Relaxed surfaces of GaFe3 (Pm-3m)

Miller indices refer to the conventional cell with roughly a = 3.6 Å. A slab's termination, or an adsorbate's site, needn't be the most stable one. Unless it was free, the lattice is the bulk crystal's, which may come from another functional.

A (111) slab with S added as an adsorbate (12 Fe, 4 Ga and 1 S atoms, net moment 27.5 μB), relaxed in RPBE with the first 8 atoms held:
17
Lattice="5.2206 0 0 2.6103 4.5212 0 0 0 20.5339" pbc="T T F"
Ga 0 0 5.555
Fe 2.61 0.028 5.899
Fe 1.33 2.246 5.899
Fe 3.891 2.246 5.899
Fe 1.291 0.745 7.933
Fe 3.929 0.745 7.933
Fe 2.61 3.03 7.933
Ga 5.221 3.014 7.995
Ga 2.61 1.507 10.079
Fe 5.221 1.501 10.081
Fe 3.91 3.771 10.081
Fe 6.531 3.771 10.081
Fe 3.975 2.295 12.178
Fe 6.467 2.295 12.178
Fe 5.221 4.453 12.178
Ga 0 0 12.304
S 2.61 1.507 13.76

A (111) slab (12 Fe and 4 Ga atoms, net moment 29.5 μB), relaxed in RPBE with the first 8 atoms held:
16
Lattice="5.2206 0 0 2.6103 4.5212 0 0 0 20.5339" pbc="T T F"
Ga 0 0 5.555
Fe 2.61 0.028 5.899
Fe 1.33 2.246 5.899
Fe 3.891 2.246 5.899
Fe 1.291 0.745 7.933
Fe 3.929 0.745 7.933
Fe 2.61 3.03 7.933
Ga 5.221 3.014 7.995
Ga 2.61 1.507 10.04
Fe 5.221 1.491 10.099
Fe 3.902 3.776 10.099
Fe 6.54 3.776 10.099
Fe 3.942 2.276 12.134
Fe 6.499 2.276 12.134
Fe 5.221 4.49 12.134
Ga 0 0 12.491
